Relaxed surfaces of GeHf16Zn15O48 (R3)

Miller indices refer to the conventional cell with roughly a = 10.6 Å, c = 28.7 Å. A slab's termination, or an adsorbate's site, needn't be the most stable one. Unless it was free, the lattice is the bulk crystal's, which may come from another functional.

A (01-12) slab (2 Ge, 32 Hf, 96 O and 30 Zn atoms), relaxed in r2SCAN with the first 64 atoms held:
160
Lattice="10.6062 0 0 0 11.3489 0 0 0 29.0356" pbc="T T F"
Zn 5.308 4.103 11.642
Zn 7.958 6.951 11.619
Zn 2.661 1.264 11.672
Zn 7.941 1.268 11.666
Zn 0 4.145 11.688
Zn 2.685 6.917 11.673
Zn 5.303 9.794 11.671
Zn 10.558 9.775 11.686
O 6.323 2.735 12.671
O 1.029 2.751 12.66
O 1.629 5.571 12.681
O 6.958 5.573 12.659
O 1.012 8.426 12.704
O 6.313 8.388 12.65
O 1.642 11.248 12.699
O 6.91 11.24 12.652
Hf 10.598 1.119 13.311
Hf 2.685 9.593 13.317
Hf 7.906 9.579 13.339
Hf 5.303 1.095 13.369
Hf 2.653 3.927 13.366
Hf 7.953 3.926 13.367
Hf 5.327 6.737 13.368
Hf 0 6.773 13.372
O 9.679 10.572 13.579
O 3.537 7.662 13.719
O 3.517 2.02 13.787
O 8.818 2.024 13.787
O 4.443 4.849 13.783
O 9.734 4.864 13.783
O 8.841 7.722 13.802
O 4.461 10.526 13.766
O 0.736 1.075 15.233
O 6.068 1.066 15.275
O 1.865 3.907 15.259
O 7.186 3.893 15.274
O 6.099 6.733 15.269
O 0.753 6.776 15.278
O 2.088 9.488 15.272
O 7.204 9.602 15.266
Zn 2.635 1.615 15.525
Zn 7.966 1.61 15.532
Zn 10.569 4.442 15.535
Zn 5.303 4.458 15.525
Zn 2.656 7.338 15.489
Ge 0 10.091 15.498
Zn 5.307 10.148 15.519
Zn 7.999 7.293 15.559
O 3.675 0.26 16.539
O 9.556 3.044 16.533
O 4.28 3.089 16.528
O 3.655 5.938 16.511
O 9 5.857 16.534
O 8.955 0.22 16.567
O 9.446 8.621 16.623
O 4.341 8.774 16.565
Hf 0 1.433 17.223
Hf 5.303 1.45 17.231
Hf 2.654 4.284 17.196
Hf 7.928 4.261 17.232
Hf 5.303 7.107 17.222
Hf 2.709 9.944 17.25
Hf 0.016 7.07 17.255
Hf 7.905 9.936 17.262
Ge 5.779 4.038 6.991
O 7.214 3.112 7.649
O 0.697 0.117 7.708
O 6.008 0.179 7.708
O 1.963 2.955 7.712
O 6.155 5.735 7.662
O 0.672 5.796 7.706
O 1.961 8.624 7.704
O 7.281 8.684 7.686
Zn 2.365 6.729 7.934
Zn 2.392 1.06 7.981
Zn 7.687 1.11 8.026
Zn 0.274 3.885 8.009
Zn 7.78 6.824 8.031
Zn 0.273 9.573 7.99
Zn 5.582 9.605 7.987
O 9.646 2.554 8.812
O 3.545 5.429 8.824
O 8.846 5.415 8.922
O 4.444 8.219 8.859
O 9.72 8.224 8.868
O 3.54 11.053 8.861
O 8.84 11.092 8.889
O 4.38 2.516 9.009
Hf 2.752 3.624 9.441
Hf 5.242 0.809 9.475
Hf 10.576 0.819 9.452
Hf 7.938 3.694 9.513
Hf 5.266 6.412 9.454
Hf 10.601 6.454 9.486
Hf 2.696 9.285 9.459
Hf 7.994 9.335 9.461
O 7.059 1.766 10.001
O 0.913 4.566 10.045
O 7.037 7.408 9.995
O 6.224 10.244 10.045
O 1.722 1.739 10.059
O 6.245 4.632 10.086
O 1.753 7.406 10.067
O 0.905 10.236 10.064
O 4.538 0.696 11.514
O 9.83 0.766 11.46
O 3.417 3.571 11.512
O 8.715 3.565 11.495
O 4.572 6.378 11.469
O 9.845 6.392 11.512
O 3.434 9.214 11.476
O 8.687 9.176 11.481
O 7 2.444 17.828
O 1.697 2.464 17.767
O 0.949 5.276 17.823
O 6.237 5.284 17.799
O 1.662 8.181 17.823
O 6.219 10.965 17.814
O 6.95 8.141 17.866
O 1.133 11.098 17.964
O 3.546 4.384 19.146
Zn 2.429 1.371 19.164
O 4.38 1.518 19.155
O 9.723 1.558 19.164
O 8.84 4.386 19.175
O 4.37 7.236 19.169
O 9.695 7.2 19.204
O 3.574 10.068 19.217
O 8.881 10.071 19.182
Zn 7.753 1.795 19.492
Zn 0.192 4.63 19.475
Zn 5.491 4.628 19.457
Zn 2.416 7.453 19.455
Zn 7.74 7.47 19.489
Zn 0.227 10.289 19.493
Zn 5.539 10.293 19.491
O 1.509 0.45 20.619
O 6.792 0.452 20.58
O 6.43 3.293 20.564
O 1.489 6.138 20.574
O 6.779 6.122 20.576
O 1.167 8.956 20.603
O 6.473 8.958 20.6
O 1.075 3.365 20.668
Hf 5.059 1.713 21.001
Hf 10.419 1.729 21.001
Hf 2.837 4.493 20.978
Hf 8.144 4.533 21.009
Hf 5.075 7.363 21.006
Hf 10.393 7.359 21.036
Hf 8.182 10.228 21.024
Hf 2.876 10.194 21.064
O 4.257 0.064 21.74
O 9.576 0.067 21.715
O 8.941 2.853 21.676
O 4.217 5.728 21.683
O 9.53 5.723 21.739
O 9.017 8.581 21.732
O 3.718 2.91 21.754
O 3.726 8.571 21.776

A (01-12) slab (2 Ge, 32 Hf, 96 O and 30 Zn atoms), relaxed in r2SCAN with the first 56 atoms held:
160
Lattice="10.6062 0 0 0 11.3489 0 0 0 29.5046" pbc="T T F"
Hf 2.654 2.847 12.046
Hf 5.303 0.013 12.081
Hf 7.928 2.824 12.082
Hf 0.016 5.633 12.105
Hf 5.303 5.671 12.072
Hf 2.709 8.507 12.1
Hf 7.905 8.499 12.112
Hf 0 11.345 12.073
O 1.78 0.925 12.449
O 7.086 0.923 12.523
O 0.866 3.748 12.498
O 6.155 3.757 12.522
O 1.76 6.631 12.51
O 7.042 6.61 12.548
O 0.915 9.444 12.491
O 6.15 9.459 12.509
O 3.372 2.77 13.96
O 8.73 2.804 13.971
O 9.842 5.634 14.006
O 4.526 5.712 13.951
O 3.428 8.498 14.009
O 8.719 8.501 13.996
O 4.547 11.342 13.992
O 9.876 11.293 13.979
Zn 2.655 0.558 14.202
Zn 2.638 6.224 14.249
Zn 0.005 9.06 14.225
Zn 7.989 0.524 14.256
Zn 0 3.402 14.255
Zn 5.255 3.382 14.27
Zn 7.964 6.22 14.255
Zn 5.303 9.101 14.271
O 1.01 1.995 15.233
O 1.607 4.847 15.235
O 6.332 7.707 15.244
O 1.655 10.529 15.243
O 6.315 2.033 15.287
O 6.945 4.855 15.283
O 1.02 7.691 15.254
O 6.932 10.527 15.264
Hf 2.603 3.186 15.923
Hf 7.988 3.201 15.9
Hf 5.295 6.075 15.895
Hf 7.957 8.883 15.95
Hf 0.024 0.344 15.951
Hf 5.303 0.38 15.955
Hf 0 6.051 15.953
Hf 2.65 8.882 15.95
O 4.376 4.18 16.163
O 8.84 1.269 16.302
O 9.764 4.133 16.349
O 3.538 1.329 16.386
O 3.515 6.98 16.37
O 8.821 6.976 16.37
O 4.431 9.82 16.367
O 9.746 9.805 16.366
O 1.438 9.621 7.397
O 1.245 1.117 7.468
O 1.481 3.963 7.496
O 1.161 6.8 7.482
O 6.296 1.187 7.662
O 6.969 4.06 7.7
O 6.246 6.943 7.729
O 7.109 9.765 7.883
Hf 2.378 8.135 8.221
Hf 0.257 10.995 8.165
Hf 7.816 2.329 8.275
Hf 2.462 2.473 8.252
Hf 5.426 5.179 8.307
Hf 0.218 5.274 8.256
Hf 5.406 10.868 8.33
O 9.058 0.606 8.424
Hf 7.818 7.936 8.365
O 4.202 9.17 8.437
O 4.237 3.503 8.515
O 9.011 6.276 8.478
O 3.716 6.452 8.742
O 3.764 0.752 8.794
O 9.504 3.562 8.755
O 9.681 9.092 8.911
Zn 8.039 10.717 9.543
Zn 5.129 7.899 9.628
Zn 5.165 2.259 9.725
Zn 8.092 4.984 9.656
O 1.779 2.464 10.114
O 7.123 2.512 10.102
O 0.85 5.352 10.138
O 6.14 5.351 10.115
O 1.6 8.272 10.128
O 0.804 10.856 10.111
O 6.141 11.046 10.138
O 7.12 8.149 10.177
Zn 10.478 2.942 10.332
Zn 2.77 5.737 10.283
Zn 2.741 0.171 10.38
Ge 10.51 8.835 10.479
O 4.208 7.284 11.302
O 9.145 9.996 11.256
O 4.241 1.618 11.355
O 9.612 1.617 11.45
O 9.007 4.463 11.365
O 9.754 7.466 11.376
O 3.632 4.497 11.456
O 3.621 10.173 11.457
O 7.262 3.25 17.821
O 5.959 5.726 17.817
O 1.84 8.857 17.84
O 7.129 8.951 17.788
O 0.823 0.366 17.889
O 6.099 0.436 17.87
O 1.888 3.193 17.87
O 0.76 5.997 17.853
Ge 5.338 3.748 17.961
Zn 8.042 0.787 18.056
Zn 2.742 0.874 18.13
Zn 10.574 3.768 18.146
Zn 2.647 6.549 18.111
Zn 7.943 6.503 18.1
Zn 5.234 9.346 18.108
Zn 10.551 9.454 18.129
O 9.523 2.293 19.1
O 9.007 5.148 19.125
O 4.233 7.945 19.106
O 9.595 8.036 19.089
O 3.756 10.706 19.077
O 8.994 10.789 19.133
O 3.588 5.212 19.227
O 3.888 1.967 19.45
Hf 5.359 0.644 19.825
Hf 0.038 0.755 19.837
Hf 7.916 3.572 19.824
Hf 5.317 6.367 19.821
Hf 10.583 6.443 19.83
O 7.097 7.233 19.837
Hf 7.892 9.116 19.813
Hf 2.58 9.222 19.768
Hf 2.554 3.59 19.863
O 1.771 7.304 20.219
O 7.034 1.67 20.299
O 0.791 4.474 20.271
O 6.179 4.467 20.296
O 6.151 10.08 20.292
O 0.866 10.161 20.273
O 1.562 1.755 20.591
O 9.849 0.442 21.736
Zn 8.317 1.44 21.728
Zn 3.168 1.525 21.655
O 8.662 3.334 21.721
O 4.649 6.297 21.741
Zn 2.998 7.122 21.703
O 8.562 8.923 21.705
O 3.257 9.035 21.717
Zn 10.124 9.888 21.659
O 4.674 0.449 21.799
O 3.406 3.468 21.752
Zn 10.115 4.47 21.83
O 9.991 6.35 21.754
Zn 4.908 9.882 21.791
Zn 5.027 4.399 21.917
Zn 8.168 7.019 22.449

A (0001) slab (2 Ge, 32 Hf, 96 O and 30 Zn atoms), relaxed in r2SCAN with the first 96 atoms held:
160
Lattice="10.6062 0 0 -5.3031 9.1852 0 0 0 34.6999" pbc="T T F"
O 3.537 0.187 12.206
O 6.313 1.479 12.241
O 3.427 2.979 12.241
O 8.675 2.969 12.206
O 6.169 4.728 12.241
O 3.697 6.028 12.206
O 8.841 0.15 12.302
O 1.012 1.454 12.302
O 0.851 4.712 12.261
O -1.648 6.092 12.261
O 0.796 7.566 12.261
O 6.056 7.582 12.302
Zn -0.048 3.039 12.889
Zn 5.303 3.062 12.897
Zn 2.696 7.624 12.889
Zn -2.647 7.708 12.889
Hf 7.906 1.541 13.616
Hf 2.685 1.568 13.616
Hf 0 6.123 13.63
Hf 5.319 6.076 13.616
O 4.461 1.693 14.643
O -0.927 1.875 14.581
O 6.91 3.016 14.643
O 4.539 4.476 14.643
O 4.143 7.445 14.581
O -3.216 9.05 14.581
O 1.642 2.981 14.675
O -0.778 4.564 14.678
O 1.739 6.23 14.678
O -3.543 6.273 14.675
O -0.962 7.577 14.678
O 1.901 9.117 14.675
Ge 0 0 15.211
Zn 5.307 0.013 15.271
Zn 2.661 4.582 15.271
Zn 7.941 4.589 15.271
Hf -0.008 3.123 16.032
Hf 5.303 3.062 16.044
Hf -2.594 7.631 16.032
Hf 2.602 7.616 16.032
O 6.068 1.442 17.048
O 0.736 1.481 17.033
O 3.517 3.209 17.048
O 6.323 4.535 17.048
O -4.388 7.807 17.033
O 3.652 9.082 17.033
O -1.788 3.211 17.051
O 1.029 4.552 17.055
O -1.875 6.018 17.055
O 3.416 6.031 17.051
O 0.847 7.8 17.055
O -1.628 9.128 17.051
Zn 2.635 1.527 17.645
Zn 7.966 1.519 17.645
Zn 5.308 6.139 17.645
Zn 0 6.123 17.705
Hf 0 0 18.408
Hf 5.303 0.002 18.426
Hf 2.653 4.592 18.426
Hf 7.953 4.591 18.426
O 7.086 0.121 19.431
O 1.78 0.184 19.392
O 9.556 1.45 19.392
O 4.28 1.478 19.427
O 1.865 2.988 19.431
O 7.186 2.968 19.427
O -0.872 4.747 19.44
O 4.443 4.739 19.427
O 1.629 6.056 19.44
O 6.958 6.076 19.431
O -0.756 7.567 19.44
O 4.573 7.551 19.392
Zn -0.037 3.044 20.03
Zn 5.303 3.062 20.039
Zn 2.685 7.631 20.03
Zn -2.648 7.695 20.03
Hf 7.928 1.518 20.793
Hf 2.654 1.56 20.793
Hf 0 6.123 20.826
Hf 5.327 6.107 20.793
O 0.866 1.666 21.796
O 6.155 1.651 21.816
O -1.606 2.967 21.761
O 3.655 3.03 21.816
O 6.099 4.505 21.816
O 3.537 6.311 21.761
O -4.293 7.602 21.796
O -1.931 9.093 21.761
O 3.427 9.102 21.796
O 0.753 4.52 21.857
O -1.765 6.273 21.857
O 1.012 7.578 21.857
Zn -2.608 4.562 22.444
Zn 2.656 4.646 22.444
Zn -0.048 9.162 22.444
Zn 0 0 22.452
Zn 0 0 7.305
O 0.113 1.919 7.417
O -3.698 8.128 7.417
O 3.585 8.324 7.417
Hf 0.025 2.844 9.065
Hf 5.303 3.062 9.121
Hf -2.852 7.741 9.065
Hf 2.827 7.785 9.065
O -1.009 4.515 9.752
O 1.897 6.054 9.752
O -0.889 7.801 9.752
O 6.998 0.005 9.888
O 4.532 1.492 9.85
O 1.809 3.122 9.888
O 7.048 3.179 9.85
O 4.329 4.514 9.85
O 7.102 6.058 9.888
O 1.667 0.028 10.042
O 9.748 1.43 10.042
O 4.494 7.727 10.042
Zn 0 6.123 10.225
Zn 2.707 1.555 10.697
Zn 7.906 1.567 10.697
Zn 5.296 6.063 10.697
Hf 2.565 4.616 11.184
Hf -2.588 4.656 11.184
Hf 0.023 9.098 11.184
Hf 0 0 11.321
Hf 0.075 3.004 23.186
Hf -2.739 7.618 23.186
Hf 2.664 7.749 23.186
Hf 5.303 3.062 23.312
O -1.047 4.473 24.036
O 1.953 6.042 24.036
O -0.906 7.855 24.036
O -0.743 1.447 24.169
O 4.421 7.818 24.169
O -3.678 9.105 24.169
O 1.79 3.138 24.334
O -3.481 6.066 24.334
O 1.69 9.167 24.334
O 4.586 1.487 24.373
O 7.025 3.228 24.373
O 4.298 4.47 24.373
Zn 2.62 1.391 25.154
Zn 8.092 1.574 25.154
Zn 5.197 6.221 25.154
Hf -2.358 4.649 25.402
Hf 2.456 4.819 25.402
Hf -0.098 8.903 25.402
Hf 0 0 25.637
O 3.609 0.097 26.507
O 8.81 0.194 26.517
O 1.066 1.459 26.517
O 8.717 3.077 26.507
O 3.583 6.011 26.507
O 6.033 7.533 26.517
Zn -0.031 2.934 26.741
O 0.831 4.699 26.706
O -1.649 6.116 26.706
O 0.818 7.555 26.706
Zn -2.746 7.745 26.741
Zn 2.778 7.691 26.741
Ge 0 6.123 27.629

A (10-14) slab (2 Ge, 32 Hf, 96 O and 30 Zn atoms), relaxed in r2SCAN with the first 64 atoms held:
160
Lattice="10.6062 0 0 0 15.5335 0 0 0 26.1951" pbc="T T F"
Zn 5.307 0.157 11.528
Zn 0.005 4.029 11.538
Zn 5.303 4.078 11.5
Zn 0 7.928 11.544
Zn 5.303 11.827 11.524
Zn 10.558 11.84 11.545
Ge 0 0.131 11.583
Zn 5.266 7.937 11.561
Hf 2.709 1.861 11.892
Hf 7.905 1.873 11.9
Hf 2.65 5.73 11.874
Hf 7.957 5.73 11.873
Hf 2.625 9.609 11.898
Hf 7.957 9.576 11.872
Hf 2.685 13.446 11.876
Hf 7.906 13.467 11.893
O 7.204 15.388 12.048
O 8.719 3.749 12.073
O 3.428 3.762 12.077
O 1.883 7.626 12.083
O 7.168 7.612 12.068
O 3.427 11.488 12.093
O 8.675 11.474 12.126
O 2.088 15.383 12.162
O 4.341 1.071 12.993
O 1.02 4.927 12.996
O 6.332 4.918 12.979
O 4.253 8.801 13.045
O 9.584 8.801 13
O 1.012 12.728 12.982
O 6.313 12.671 13.015
O 9.446 1.115 13.15
O 1.76 2.097 13.797
O 7.042 2.133 13.821
O 3.515 5.972 13.807
O 8.821 5.972 13.811
O 7.083 9.799 13.823
O 1.783 9.873 13.831
O 3.537 13.668 13.837
O 8.841 13.757 13.785
Zn 2.656 15.4 14.323
Zn 2.638 3.791 14.363
Zn 7.964 3.796 14.367
Zn 2.663 7.672 14.38
Zn 7.939 7.666 14.375
Zn 7.958 11.511 14.35
Zn 2.685 11.562 14.39
Zn 7.999 15.466 14.374
Hf 5.303 1.572 14.713
Hf 5.295 5.415 14.664
Hf 0 5.471 14.693
Hf -0.001 9.349 14.697
Hf 5.303 9.339 14.713
Hf 0 13.24 14.69
Hf 5.327 13.233 14.725
Hf 0.016 1.601 14.754
O 4.526 3.446 14.846
O 9.842 3.494 14.928
O 6.04 7.325 14.886
O 0.765 7.365 14.898
O 4.573 11.232 14.942
O 9.85 11.25 14.894
O 0.753 15.139 14.863
O 6.099 15.126 14.905
O 3.982 9.158 7.511
O 7.007 2.376 8.131
O 1.769 2.939 8.099
O 8.912 6.837 8.12
O 7.071 10.041 8.113
O 1.541 10.975 8.085
O 3.599 14.044 8.089
O 3.53 6.19 8.159
Zn 2.754 7.988 8.246
O 8.844 14.617 8.176
Zn 2.797 12.253 8.495
Zn 7.882 0.62 8.612
Zn 2.681 4.483 8.648
Zn 7.899 8.338 8.609
O 0.68 0.169 8.841
O 0.871 7.968 8.781
O 9.89 4.075 8.891
Hf 5.166 9.714 8.887
O 5.965 0.061 8.98
Hf 0.303 2.206 9.047
O 4.613 3.911 9.028
Hf 10.405 6.12 9.049
Hf 0.243 9.971 9.05
O 4.663 11.738 9.047
O 9.707 11.764 8.986
Hf 10.302 13.739 9.009
Hf 5.293 2.05 9.133
Zn 8.01 3.692 9.101
Hf 5.288 13.701 9.133
Zn 2.552 15.278 9.115
Hf 5.239 5.961 9.158
O 6.057 7.742 9.155
Zn 7.797 11.356 9.244
O 8.889 1.689 10.045
O 1.7 13.38 10.022
O 3.59 1.176 10.065
O 6.962 5.034 10.096
O 1.562 5.295 10.145
O 9.097 9.191 10.123
O 7.001 12.95 10.072
O 3.817 9.013 10.349
O 6.084 2.292 10.928
O 0.958 2.419 10.906
O 9.697 6.307 10.887
O 6.322 10.248 10.86
O 0.941 10.271 10.874
O 9.709 13.806 10.903
O 4.494 13.979 10.926
O 4.482 6.138 10.962
O 8.979 0.826 15.73
O 3.568 0.869 15.663
O 6.962 4.688 15.665
O 1.714 4.808 15.693
O 8.929 8.616 15.692
O 3.538 8.691 15.736
O 1.726 12.538 15.712
O 6.983 12.459 15.681
O 6.274 1.737 16.594
O 0.908 1.984 16.613
O 9.636 5.635 16.562
O 4.459 5.727 16.628
O 0.841 9.778 16.594
O 9.704 13.297 16.606
O 4.431 13.582 16.614
O 6.163 9.475 16.668
Hf 7.879 4.926 17.349
Hf 2.486 9.065 17.305
Hf 2.697 1.194 17.401
Hf 2.583 5.126 17.426
Zn 10.438 11.363 17.403
Hf 2.642 12.847 17.428
Hf 8.25 1.039 17.525
Hf 8.112 8.827 17.463
Hf 7.717 12.761 17.477
Zn 5.369 15.134 17.465
Zn 10.594 3.4 17.567
Zn 5.289 10.88 17.609
O 8.612 10.823 17.726
O 7.248 14.768 17.731
O 8.687 3.093 17.837
O 3.215 3.259 17.782
O 7.104 6.827 17.764
O 2.107 14.829 17.761
Zn 5.189 2.802 17.884
O 2.102 7.2 17.886
O 3.342 10.85 17.852
Zn 0.141 14.357 18.047
Zn 0.079 6.643 18.099
Ge 5.385 6.194 18.296
O 4.406 0.965 18.41
O 6.149 4.446 18.401
O 0.864 4.854 18.447
O 9.72 0.308 18.507
O 9.534 8.038 18.485
O 6.238 12.164 18.528
O 0.956 12.524 18.453

A (10-11) slab (2 Ge, 32 Hf, 96 O and 30 Zn atoms), relaxed in r2SCAN with the first 80 atoms held:
160
Lattice="10.6062 0 0 -5.3031 10.0337 0 0 0 32.0764" pbc="T T F"
O 0.866 2.714 11.913
O 6.155 2.738 11.921
O -1.786 7.755 11.892
O 3.515 7.757 11.889
Hf 2.654 1.792 12.32
Hf 0 6.844 12.339
Hf 5.295 6.815 12.284
Hf 7.928 1.805 12.36
O 4.28 0.516 12.815
O 1.607 5.524 12.809
O 6.945 5.565 12.834
O 9.556 0.491 12.852
Zn 0 3.847 13.299
Zn 5.255 3.847 13.323
Zn -2.668 8.837 13.312
Zn 2.663 8.84 13.32
O 6.04 8.268 13.542
O 3.372 3.218 13.598
O 8.73 3.248 13.579
O 0.765 8.294 13.575
O 4.376 5.813 13.915
O 1.78 0.877 14.057
O 7.086 0.934 14.106
O -0.843 5.928 14.07
Hf 5.303 0.013 14.526
Hf -2.618 4.987 14.502
Hf 2.603 4.996 14.528
Hf 5.303 10.03 14.533
O 1.01 3.705 15.007
O 6.315 3.771 15.012
O -1.628 8.755 15.002
O 3.652 8.751 15.051
Zn 2.655 1.996 15.457
Zn 7.989 2.015 15.518
Zn 0.004 7.038 15.478
Ge 5.303 6.986 15.509
O 1.901 6.496 15.737
O -0.731 1.432 15.789
O 4.547 1.473 15.759
O -3.216 6.427 15.829
O -1.766 4.067 16.247
O 3.538 4.169 16.254
O -4.388 9.141 16.266
O 0.847 9.164 16.265
Hf 0.024 3.207 16.737
Hf 5.303 3.233 16.711
Hf -2.594 8.242 16.738
Hf 2.602 8.246 16.752
O 1.655 1.919 17.182
O 6.932 1.934 17.198
O -0.962 6.969 17.203
O 4.143 6.917 17.358
Zn -2.647 5.225 17.624
Zn 0.005 0.199 17.667
Zn 5.303 0.261 17.663
Zn 2.696 5.25 17.704
O 6.056 4.704 17.924
O 0.796 4.67 17.951
O -1.875 9.708 17.962
O 3.416 9.7 17.951
O 4.431 2.334 18.445
O -3.543 7.364 18.445
O -0.86 2.323 18.456
O 1.739 7.38 18.486
Hf 2.65 1.415 18.903
Hf 7.957 1.415 18.902
Hf 0 6.414 18.907
Hf 5.319 6.415 18.957
O 1.02 0.12 19.377
O 6.332 0.122 19.358
O -1.648 5.12 19.355
O 3.697 5.087 19.432
Zn 0 3.418 19.867
Zn 5.266 3.415 19.887
Zn -2.665 8.445 19.867
Zn 2.661 8.447 19.874
O 1.883 2.864 20.143
O 7.168 2.862 20.123
O -0.778 7.888 20.072
O 4.539 7.881 20.167
O 3.801 1.02 7.444
O 9.108 1.019 7.472
O 1.168 6.036 7.456
O 6.465 6.02 7.454
Hf 5.394 0.447 8.306
Hf 0.094 0.452 8.337
Hf -2.552 5.456 8.327
Hf 2.752 5.468 8.333
O -1.226 3.922 8.5
O 4.064 3.919 8.472
O -3.892 8.944 8.476
O 1.413 8.946 8.484
Zn 2.969 2.204 8.699
Zn 8.28 2.201 8.736
Zn 0.325 7.218 8.708
Zn 5.624 7.217 8.687
O 1.02 2.067 9.028
O 6.323 2.053 9.013
O -1.629 7.076 9.014
O 3.671 7.099 9.005
O -0.895 9.708 9.831
O 1.757 4.693 9.851
O 7.078 4.67 9.85
O 4.414 9.716 9.864
Hf 0.005 3.62 10.125
Hf 5.308 3.614 10.096
Hf -2.65 8.639 10.098
Hf 2.654 8.648 10.104
O 3.778 2.281 10.649
O 6.439 7.284 10.622
O 9.076 2.286 10.683
O 1.125 7.31 10.656
O 4.55 5.129 11.218
O 1.891 0.079 11.302
O 7.203 0.095 11.319
Zn 0.015 0.693 11.298
Zn 5.331 0.677 11.255
O -0.746 5.109 11.323
Zn -2.616 5.702 11.266
Zn 2.677 5.708 11.273
O 3.537 0.487 20.59
O 8.793 0.524 20.663
O 0.836 5.46 20.668
O 6.168 5.532 20.722
Hf 7.934 4.614 21.042
Hf -0.047 9.548 20.952
Hf 2.617 4.555 21.091
Hf 5.273 9.58 21.097
O -1.07 3.272 21.501
O 1.6 8.34 21.493
O 4.33 3.36 21.573
O -3.613 8.423 21.552
O 0.8 1.052 22.246
O -1.808 6.076 22.236
Zn 2.751 1.403 22.342
Zn 8.043 1.5 22.294
O 3.489 6.054 22.268
O 6.131 0.873 22.366
Zn 5.36 5.922 22.643
O 7.072 3.527 22.837
Zn 0.018 5.831 22.819
O 4.394 8.708 22.844
O 1.762 3.694 22.863
Hf -0.082 2.833 23.137
Hf 2.594 7.817 23.068
O -0.817 8.889 23.081
Hf 5.177 2.84 23.345
Hf -2.777 7.976 23.252
O 9.313 1.41 23.863
O 1.476 6.359 23.95
O 6.763 6.36 23.881
Ge 0.348 9.992 23.923
Zn -2.588 4.906 23.975
Zn 5.293 9.997 24.047
O -0.783 4.388 24.146
Zn 2.725 4.924 24.086
O 4.493 4.368 24.281
O 1.761 9.128 24.363
O -3.659 9.221 24.382
O 5.192 1.365 24.794
